Relaxed structures: I-42d SiO2(110) on F-43m BeTe(100)

5 cells of SiO2(110) on 8 of BeTe(100), with [1-13] along [001]; the film is strained by +3.3% and −2.2% in the plane and +0.3% along its normal. The learned potential PET-MAD placed the film on the substrate, for up to three pairs of terminations. DFT then relaxed up to 6 Å on each side of the interface, with the rest of the substrate held and the rest of the film rigid, and the same atoms of each slab alone.

The interface (56 Be, 110 O, 55 Si and 56 Te atoms), relaxed in r2SCAN+rVV10:
277
Lattice="7.983 7.983 0 -7.983 7.983 0 0 0 51.2" pbc="T T F"
Te -1.991 3.789 6.863
Te 1.998 4.192 6.865
Te -5.982 7.781 6.863
Te 2.001 7.781 6.863
Te -1.994 8.183 6.865
Te 5.989 8.183 6.865
Te -1.991 11.772 6.863
Te 1.998 12.175 6.865
Be -1.915 5.987 7.108
Be -5.907 9.978 7.108
Be 2.076 9.978 7.108
Be -1.915 13.97 7.108
Be 0.003 0.01 8.328
Be -3.988 4.002 8.328
Be 0.003 3.984 8.33
Be 3.995 4.002 8.328
Be -3.988 7.975 8.33
Be 0.003 7.993 8.328
Be 3.995 7.975 8.33
Be 0.003 11.967 8.33
Te 0.015 1.995 9.786
Te -3.977 5.987 9.786
Te -0.015 5.99 9.777
Te 4.006 5.987 9.786
Te -4.006 9.981 9.777
Te 0.015 9.978 9.786
Te 3.977 9.981 9.777
Te -0.015 13.973 9.777
Be -1.996 1.996 11.183
Be 1.996 1.996 11.183
Be -5.987 5.987 11.183
Be -1.996 5.987 11.183
Be 1.996 5.987 11.183
Be 5.987 5.987 11.183
Be -1.996 9.979 11.183
Be 1.996 9.979 11.183
Te -1.996 3.991 12.594
Te 1.996 3.991 12.594
Te -5.987 7.983 12.594
Te -1.996 7.983 12.594
Te 1.996 7.983 12.594
Te 5.987 7.983 12.594
Te -1.996 11.974 12.594
Te 1.996 11.974 12.594
Be 0 0 14.006
Be -3.991 3.991 14.006
Be 0 3.991 14.006
Be 3.991 3.992 14.006
Be -3.991 7.983 14.006
Be 0 7.983 14.006
Be 3.991 7.983 14.006
Be 0 11.974 14.006
Te 0 1.996 15.417
Te -3.992 5.987 15.417
Te 0 5.987 15.417
Te 3.991 5.987 15.417
Te -3.992 9.979 15.417
Te 0 9.979 15.417
Te 3.991 9.979 15.417
Te 0 13.97 15.417
Be -1.996 1.996 16.828
Be 1.996 1.996 16.828
Be -5.987 5.987 16.828
Be -1.996 5.987 16.828
Be 1.996 5.987 16.828
Be 5.987 5.987 16.828
Be -1.996 9.979 16.828
Be 1.996 9.979 16.828
Te -1.996 3.991 18.239
Te 1.996 3.991 18.239
Te -5.987 7.983 18.239
Te -1.996 7.983 18.239
Te 1.996 7.983 18.239
Te 5.987 7.983 18.239
Te -1.996 11.974 18.239
Te 1.996 11.974 18.239
Be 0 4.031 19.642
Be 3.985 7.949 19.617
Be -7.975 7.976 19.646
Be 0.01 11.966 19.626
Be 3.98 3.983 19.651
Be -4 4.05 19.656
Be -3.983 7.983 19.679
Be -0.008 7.952 19.654
Te 0.086 2.023 21.02
Te 0.013 9.984 21.005
Te 3.944 9.983 20.977
Te -0.03 5.983 21.093
Te 3.939 5.977 21.057
Te -4.006 9.987 21.063
Te 0.003 13.928 21.094
Te -3.988 6.016 21.162
Be 5.996 9.612 22.034
Be 5.931 6.184 22.386
Be 1.974 9.72 22.426
Be -1.969 10.019 22.392
Be 1.932 5.949 22.558
Be -6.012 6.034 22.578
Be -1.949 6.15 22.635
Be -5.949 9.944 22.592
Te 6.149 8.126 23.766
Te -1.833 8.221 23.828
Te 2.173 11.775 23.753
Te 2.167 3.94 23.928
Te 1.85 7.934 23.964
Te -1.955 11.929 23.97
Te -5.88 7.938 24.108
Te -1.949 4.447 24.377
Be 4.042 7.329 24.377
Be 0.164 12.736 24.766
Be 0.143 3.312 24.92
O 4.295 6.131 25.192
O 0.115 2.153 25.826
Be -2.94 8.209 25.908
Si 0.576 0.661 26.107
O 0.786 13.178 26.06
Si -2.806 10.997 26.284
Si 1.883 12.005 26.271
Si -1.552 5.723 26.529
O -3.762 9.586 26.589
Si 4.097 5.825 26.719
O -2.407 7.073 26.701
O 7.366 7.797 26.815
O 0.035 5.768 26.87
O 3.334 12.167 26.919
O -1.452 10.455 26.976
O -3.502 12.232 27.021
O 1.141 10.844 27.129
O 2.591 6.128 27.158
O -6.176 8.568 27.188
O -2.118 4.637 27.593
O 5.058 6.737 27.622
Si -4.948 9.344 27.838
Si 1.205 6.089 27.942
Si 6.302 7.657 28.027
Si -0.245 10.891 27.973
Si -3.616 4.466 28.137
O 2.565 2.758 28.453
O 5.748 9.092 28.511
O -0.686 12.341 28.523
O 0.822 7.507 28.588
O -4.19 5.814 28.778
O -4.306 8.438 28.989
O 1.418 5.003 29.134
O -0.057 9.886 29.208
O 4.498 11.275 29.225
O -1.016 14.889 29.294
Si 2.326 3.784 29.692
Si 5.514 10.113 29.739
Si -3.991 7.051 29.767
Si 0.747 8.593 29.763
Si -0.707 13.38 29.756
O -1.001 2.545 30.27
O 3.801 4.122 30.265
O -2.468 7.176 30.272
O 2.249 8.902 30.252
O 0.802 13.432 30.315
O 1.468 3.16 30.912
O -1.748 12.888 30.895
O -4.96 6.748 31.017
O -0.11 8.07 31.023
O 4.693 9.509 30.995
Si -0.038 3.037 31.487
Si -1.634 7.827 31.487
Si 3.155 9.424 31.487
Si -3.231 12.617 31.487
Si 1.559 14.214 31.487
O -0.759 4.392 31.988
O 4.031 5.988 31.988
O -7.145 7.585 31.988
O -2.355 9.182 31.988
O 2.435 10.778 31.988
O 0.041 1.997 32.718
O -1.556 6.787 32.718
O 3.234 8.384 32.718
O -3.152 11.577 32.718
O 1.638 13.174 32.718
Si -0.836 5.432 33.219
Si 3.954 7.029 33.219
Si -7.222 8.625 33.219
Si -2.432 10.222 33.219
Si 2.358 11.819 33.219
O 0.679 5.659 33.728
O 5.469 7.256 33.728
O -5.707 8.852 33.728
O -0.918 10.449 33.728
O 3.872 12.046 33.728
O -1.717 4.864 34.444
O 3.073 6.46 34.444
O 7.863 8.057 34.444
O -3.314 9.654 34.444
O 1.476 11.25 34.444
Si -3.231 4.634 34.953
Si 1.559 6.231 34.953
Si 6.349 7.827 34.953
Si -4.828 9.424 34.953
Si -0.038 11.02 34.953
O 2.435 2.795 35.454
O -3.952 5.988 35.454
O 0.838 7.585 35.454
O 5.628 9.182 35.454
O -0.759 12.375 35.454
O -3.152 3.594 36.184
O 1.638 5.191 36.184
O 6.427 6.787 36.184
O -4.749 8.384 36.184
O 0.041 9.98 36.184
Si 2.358 3.836 36.685
Si -4.029 7.029 36.685
Si 0.761 8.625 36.685
Si 5.551 10.222 36.685
Si -0.836 13.415 36.685
O -0.918 2.466 37.194
O 3.872 4.063 37.194
O -2.514 7.256 37.194
O 2.276 8.852 37.194
O 0.679 13.642 37.194
O 1.476 3.267 37.911
O -4.91 6.46 37.911
O -0.12 8.057 37.911
O 4.67 9.654 37.911
O -1.717 12.847 37.911
Si -0.038 3.037 38.42
Si -1.634 7.827 38.42
Si 3.155 9.424 38.42
Si -3.231 12.617 38.42
Si 1.559 14.214 38.42
O -0.759 4.392 38.921
O 4.031 5.988 38.921
O -7.145 7.585 38.921
O -2.355 9.182 38.921
O 2.435 10.778 38.921
O 0.024 1.994 39.653
O -1.573 6.784 39.653
O 3.217 8.381 39.653
O -3.169 11.574 39.653
O 1.621 13.17 39.653
Si -0.849 5.43 40.152
Si 3.941 7.026 40.152
Si -7.236 8.623 40.152
Si -2.446 10.22 40.152
Si 2.344 11.816 40.152
O 0.646 5.69 40.693
O 5.436 7.286 40.693
O -5.74 8.883 40.693
O -0.95 10.479 40.693
O 3.839 12.076 40.693
O -1.725 4.827 41.366
O 3.065 6.424 41.366
O 7.855 8.02 41.366
O -3.321 9.617 41.366
O 1.468 11.213 41.366
Si -3.23 4.612 41.911
Si 1.56 6.209 41.911
Si 6.35 7.805 41.911
Si -4.827 9.402 41.911
Si -0.037 10.999 41.911
O 2.495 2.785 42.462
O -3.892 5.978 42.462
O 0.898 7.575 42.462
O 5.688 9.172 42.462
O -0.698 12.365 42.462
O -3.114 3.526 43.102
O 1.676 5.122 43.102
O 6.466 6.719 43.102
O -4.71 8.315 43.102
O 0.079 9.912 43.102
Si -1.977 2.437 43.426
Si 2.813 4.034 43.426
Si -3.573 7.227 43.426
Si 1.217 8.824 43.426
Si -0.38 13.614 43.426
O -0.776 2.568 44.331
O 4.014 4.165 44.331
O -2.373 7.358 44.331
O 2.417 8.955 44.331
O 0.821 13.745 44.331

The strained slab of I-42d SiO2(110) alone (110 O and 55 Si atoms), relaxed in r2SCAN+rVV10:
165
Lattice="7.983 7.983 0 -7.983 7.983 0 0 0 33.6" pbc="T T F"
O -6.795 7.758 6.857
O -3.421 12.427 7.774
Si -7.068 7.573 8.339
O 1.159 13.872 8.803
O -1.649 7.589 8.937
O -4.192 9.981 8.931
Si -3.196 11.232 8.912
O 0.806 11.165 8.911
Si 1.711 12.453 8.927
Si 4.183 5.541 8.968
O 2.644 6.031 8.992
Si -1.29 6.123 9.034
O 7.414 7.87 8.982
O -1.719 10.599 9.05
O -2.32 4.891 9.06
O 3.212 12.031 9.143
O 5.057 6.862 9.164
O 0.141 5.457 9.269
O -6.125 8.255 9.496
Si 6.214 7.651 9.984
Si -0.442 10.888 9.957
Si -3.53 4.576 10.075
Si 1.444 6.028 10.061
Si -5.109 9.305 10.085
O -3.511 12.355 10.105
O 1.037 7.474 10.623
O 5.631 9.04 10.595
O -0.664 12.29 10.702
O 2.163 2.571 10.828
O -4.083 5.913 10.752
O 0.027 9.805 11.034
O -3.102 3.482 11.157
O -4.27 8.526 11.244
O 1.788 5.117 11.332
O 6.613 6.774 11.292
Si 0.765 8.564 11.771
Si 5.566 10.124 11.785
Si 2.355 3.726 11.922
Si -3.987 7.078 11.871
Si -0.802 13.38 11.871
O -0.943 2.457 12.374
O -2.481 7.104 12.434
O 2.215 8.915 12.383
O 0.71 13.559 12.404
O 3.836 3.903 12.507
O -0.169 8.089 13.002
O 4.63 9.652 13.024
O -4.973 6.638 13.074
O -1.75 12.876 13.07
O 1.453 3.332 13.194
Si -0.052 3.03 13.612
Si -1.648 7.819 13.612
Si 3.142 9.416 13.612
Si -3.245 12.609 13.612
Si 1.545 14.206 13.612
O -0.772 4.384 14.113
O 4.017 5.981 14.113
O -7.159 7.577 14.113
O -2.369 9.174 14.113
O 2.421 10.77 14.113
O 0.027 1.989 14.843
O -1.569 6.779 14.843
O 3.221 8.376 14.843
O -3.166 11.569 14.843
O 1.624 13.166 14.843
Si -0.849 5.424 15.344
Si 3.94 7.021 15.344
Si -7.236 8.617 15.344
Si -2.446 10.214 15.344
Si 2.344 11.811 15.344
O 0.665 5.651 15.853
O 5.455 7.248 15.853
O -5.721 8.844 15.853
O -0.931 10.441 15.853
O 3.858 12.038 15.853
O -1.731 4.856 16.57
O 3.059 6.453 16.57
O 7.849 8.049 16.57
O -3.327 9.646 16.57
O 1.463 11.242 16.57
Si -3.245 4.626 17.078
Si 1.545 6.223 17.078
Si 6.335 7.819 17.078
Si -4.841 9.416 17.078
Si -0.052 11.013 17.078
O 2.421 2.787 17.579
O -3.966 5.98 17.579
O 0.824 7.577 17.579
O 5.614 9.174 17.579
O -0.772 12.367 17.579
O -3.166 3.586 18.309
O 1.624 5.183 18.309
O 6.414 6.779 18.309
O -4.762 8.376 18.309
O 0.027 9.972 18.309
Si 2.344 3.828 18.81
Si -4.043 7.021 18.81
Si 0.747 8.617 18.81
Si 5.537 10.214 18.81
Si -0.849 13.407 18.81
O -0.931 2.458 19.319
O 3.858 4.055 19.319
O -2.528 7.248 19.319
O 2.262 8.844 19.319
O 0.665 13.634 19.319
O 1.463 3.259 20.036
O -4.924 6.453 20.036
O -0.134 8.049 20.036
O 4.656 9.646 20.036
O -1.731 12.839 20.036
Si -0.052 3.03 20.545
Si -1.648 7.819 20.545
Si 3.142 9.416 20.545
Si -3.245 12.609 20.545
Si 1.545 14.206 20.545
O -0.772 4.384 21.046
O 4.017 5.981 21.046
O -7.159 7.577 21.046
O -2.369 9.174 21.046
O 2.421 10.77 21.046
O 0.01 1.986 21.778
O -1.586 6.776 21.778
O 3.203 8.373 21.778
O -3.183 11.566 21.778
O 1.607 13.163 21.778
Si -0.863 5.422 22.277
Si 3.927 7.018 22.277
Si -7.249 8.615 22.277
Si -2.46 10.212 22.277
Si 2.33 11.808 22.277
O 0.633 5.682 22.818
O 5.422 7.278 22.818
O -5.754 8.875 22.818
O -0.964 10.471 22.818
O 3.826 12.068 22.818
O -1.738 4.819 23.491
O 3.051 6.416 23.491
O 7.841 8.012 23.491
O -3.335 9.609 23.491
O 1.455 11.206 23.491
Si -3.244 4.604 24.036
Si 1.546 6.201 24.036
Si 6.336 7.798 24.036
Si -4.84 9.394 24.036
Si -0.051 10.991 24.036
O 2.481 2.777 24.587
O -3.905 5.97 24.587
O 0.884 7.567 24.587
O 5.674 9.164 24.587
O -0.712 12.357 24.587
O -3.127 3.518 25.227
O 1.662 5.114 25.227
O 6.452 6.711 25.227
O -4.724 8.307 25.227
O 0.066 9.904 25.227
Si -1.99 2.43 25.551
Si 2.799 4.026 25.551
Si -3.587 7.219 25.551
Si 1.203 8.816 25.551
Si -0.394 13.606 25.551
O -0.79 2.561 26.456
O 4 4.157 26.456
O -2.386 7.35 26.456
O 2.404 8.947 26.456
O 0.807 13.737 26.456

The interface (56 Be, 110 O, 55 Si and 56 Te atoms), relaxed in r2SCAN+rVV10:
277
Lattice="7.983 7.983 0 -7.983 7.983 0 0 0 53.76" pbc="T T F"
Te -1.99 3.984 7.252
Te -5.982 7.976 7.252
Te 2.001 7.976 7.252
Te -1.99 11.967 7.252
Be -3.439 3.992 9.011
Be -0.546 3.994 9.017
Be -7.43 7.983 9.011
Be -4.538 7.985 9.017
Be 0.553 7.983 9.011
Be 3.445 7.985 9.017
Be -3.439 11.975 9.011
Be -0.546 11.977 9.017
Te 0 1.996 10.263
Te -3.992 5.988 10.263
Te 0.001 5.991 10.265
Te 3.991 5.988 10.263
Te -3.99 9.982 10.265
Te 0 9.979 10.263
Te 3.993 9.982 10.265
Te 0.001 13.974 10.265
Be 1.996 2.022 11.688
Be -1.996 6.014 11.688
Be 1.996 5.963 11.688
Be 5.987 6.014 11.688
Be -1.996 9.955 11.688
Be 1.996 10.005 11.688
Be 5.987 9.955 11.688
Be 1.996 13.946 11.688
Te -1.996 3.991 13.091
Te 1.996 3.991 13.091
Te -5.987 7.983 13.091
Te -1.996 7.983 13.091
Te 1.996 7.983 13.091
Te 5.987 7.983 13.091
Te -1.996 11.974 13.091
Te 1.996 11.974 13.091
Be 0 0 14.502
Be -3.991 3.991 14.502
Be 0 3.991 14.502
Be 3.991 3.992 14.502
Be -3.991 7.983 14.502
Be 0 7.983 14.502
Be 3.991 7.983 14.502
Be 0 11.974 14.502
Te 0 1.996 15.913
Te -3.992 5.987 15.913
Te 0 5.987 15.913
Te 3.991 5.987 15.913
Te -3.992 9.979 15.913
Te 0 9.979 15.913
Te 3.991 9.979 15.913
Te 0 13.97 15.913
Be -1.996 1.996 17.324
Be 1.996 1.996 17.324
Be -5.987 5.987 17.324
Be -1.996 5.987 17.324
Be 1.996 5.987 17.324
Be 5.987 5.987 17.324
Be -1.996 9.979 17.324
Be 1.996 9.979 17.324
Te -1.996 3.991 18.735
Te 1.996 3.991 18.735
Te -5.987 7.983 18.735
Te -1.996 7.983 18.735
Te 1.996 7.983 18.735
Te 5.987 7.983 18.735
Te -1.996 11.974 18.735
Te 1.996 11.974 18.735
Be 0 0 20.147
Be -3.991 3.991 20.147
Be 0 3.991 20.147
Be 3.992 3.991 20.147
Be -3.991 7.983 20.147
Be 0 7.983 20.147
Be 3.991 7.983 20.147
Be 0 11.974 20.147
Te 0.045 2.007 21.532
Te 3.911 5.998 21.534
Te -4.001 9.962 21.531
Te 3.957 9.989 21.549
Te 0.026 13.972 21.522
Te -3.954 5.972 21.563
Te -0.006 6.003 21.638
Te 0.021 9.958 21.56
Be -1.975 2.051 22.847
Be 5.952 6.062 22.794
Be -2.01 9.859 22.909
Be 2.032 13.903 22.932
Be -5.949 9.944 22.976
Be -2.01 6.043 23.088
Be 1.983 6.073 23.097
Be 1.98 9.928 23.055
Te -1.972 12.005 24.064
Te 5.826 8.066 24.198
Te -6.025 7.878 24.33
Te -1.903 3.906 24.438
Te 2.079 3.96 24.48
Te -2.169 8.022 24.49
Te 2.183 11.968 24.458
Te 1.955 8.032 24.612
Be -0.139 0.283 25.312
Be 0.019 11.646 25.265
Be 4.188 4.546 25.466
Be 0.098 3.372 25.658
Be -0.186 7.849 26.032
Be 4.042 8.525 26.023
Be 4.261 11.477 26.069
Be -4.362 7.801 26.206
O 4.16 10.007 26.812
Te 4.774 6.193 26.942
Te -0.567 10.225 26.941
O -0.377 6.731 27.026
Te -0.281 1.611 27.241
Te -3.722 5.75 27.343
O -4.944 8.657 27.296
Si -1.377 6.519 28.256
Si -6.172 8.536 28.299
Si 3.988 10.095 28.506
O -6.604 7.058 28.786
O 2.498 10.669 28.75
Si 0.901 11.011 28.784
O 0.717 12.587 28.987
O -2.837 3.043 29.15
O 3.054 3.74 29.063
O -1.181 5.162 29.119
O 4.116 8.599 29.064
Si 4.262 4.859 29.158
O -1.219 7.806 29.266
O -6.094 9.423 29.619
O -2.331 12.349 29.583
O 3.489 6.125 29.875
O 0.128 10.174 29.902
Si 1.173 13.852 29.887
Si -1.969 4.094 30.063
Si -5.222 10.633 30.225
Si 4.209 7.505 30.278
Si -0.472 8.749 30.373
O 5.741 7.215 30.616
O 2.533 13.396 30.628
O -0.748 3.383 30.839
O -3.873 9.969 30.781
O 0.863 8.022 30.93
O 0.138 14.273 31.044
O -2.972 4.768 31.126
O 1.866 3.252 31.422
O -1.506 9.112 31.539
O 3.458 8.094 31.561
Si -4.36 5.27 31.805
Si 6.799 6.86 31.78
Si 0.401 3.646 31.962
Si -2.808 9.963 31.982
Si 1.963 8.42 32.054
O 0.516 5.195 32.437
O -4.15 6.741 32.422
O 7.063 8.317 32.436
O 2.029 9.971 32.488
O -2.564 11.462 32.481
O 3.165 12.239 32.986
O -1.689 13.846 32.964
O -0.034 2.732 33.216
O -3.392 9.14 33.237
O 1.583 7.534 33.329
Si -0.387 1.219 33.656
Si 1.21 6.009 33.656
Si -3.58 7.605 33.656
Si 2.807 10.798 33.656
Si -1.983 12.395 33.656
O 2.564 5.288 34.157
O -2.226 6.884 34.157
O -7.015 8.481 34.157
O 4.161 10.078 34.157
O -0.629 11.674 34.157
O 0.17 6.087 34.887
O -4.62 7.684 34.887
O 6.556 9.281 34.887
O 1.766 10.877 34.887
O -3.023 12.474 34.887
Si 3.605 5.211 35.388
Si -1.185 6.807 35.388
Si -5.975 8.404 35.388
Si 5.201 10.001 35.388
Si 0.411 11.597 35.388
O -2.555 3.532 35.897
O 3.832 6.725 35.897
O -0.958 8.322 35.897
O -5.748 9.919 35.897
O 0.638 13.112 35.897
O 3.036 4.33 36.614
O -1.753 5.926 36.614
O -6.543 7.523 36.614
O 4.633 9.119 36.614
O -0.157 10.716 36.614
Si 2.807 2.815 37.123
Si -1.983 4.412 37.123
Si 4.403 7.605 37.123
Si -0.387 9.202 37.123
Si 1.21 13.992 37.123
O -0.629 3.691 37.624
O 5.757 6.885 37.624
O 0.968 8.481 37.624
O -3.822 10.078 37.624
O 2.564 13.271 37.624
O 1.766 2.894 38.354
O -3.023 4.491 38.354
O 3.363 7.684 38.354
O -1.427 9.281 38.354
O 0.17 14.07 38.354
Si 0.411 3.614 38.855
Si -4.378 5.211 38.855
Si 6.798 6.808 38.855
Si 2.008 8.404 38.855
Si -2.782 10.001 38.855
O 0.638 5.129 39.364
O -4.151 6.725 39.364
O 7.025 8.322 39.364
O 2.235 9.919 39.364
O -2.555 11.515 39.364
O -0.157 2.733 40.08
O 1.44 7.523 40.08
O -3.35 9.119 40.08
O 3.036 12.313 40.08
O -1.753 13.909 40.08
Si -0.387 1.219 40.589
Si 1.21 6.009 40.589
Si -3.58 7.605 40.589
Si 2.807 10.798 40.589
Si -1.983 12.395 40.589
O 2.564 5.288 41.09
O -2.226 6.884 41.09
O -7.015 8.481 41.09
O 4.161 10.078 41.09
O -0.629 11.674 41.09
O 0.167 6.07 41.823
O -4.623 7.667 41.823
O 6.553 9.264 41.823
O 1.763 10.86 41.823
O -3.027 12.457 41.823
Si 3.602 5.197 42.322
Si -1.188 6.794 42.322
Si -5.977 8.39 42.322
Si 5.199 9.987 42.322
Si 0.409 11.584 42.322
O -2.524 3.499 42.862
O 3.862 6.693 42.862
O -0.928 8.289 42.862
O -5.718 9.886 42.862
O 0.669 13.079 42.862
O 3 4.322 43.535
O -1.79 5.918 43.535
O -6.58 7.515 43.535
O 4.596 9.111 43.535
O -0.194 10.708 43.535
Si 2.785 2.816 44.08
Si -2.005 4.413 44.08
Si 4.381 7.606 44.08
Si -0.408 9.203 44.08
Si 1.188 13.993 44.08
O -0.639 3.751 44.631
O 5.747 6.945 44.631
O 0.958 8.541 44.631
O -3.832 10.138 44.631
O 2.554 13.331 44.631
O 1.698 2.933 45.271
O -3.092 4.529 45.271
O 3.295 7.722 45.271
O -1.495 9.319 45.271
O 0.101 14.109 45.271
Si 0.61 4.07 45.595
Si -4.18 5.666 45.595
Si 6.996 7.263 45.595
Si 2.207 8.86 45.595
Si -2.583 10.456 45.595
O 0.741 5.27 46.5
O -4.049 6.867 46.5
O 7.127 8.464 46.5
O 2.338 10.06 46.5
O -2.452 11.657 46.5
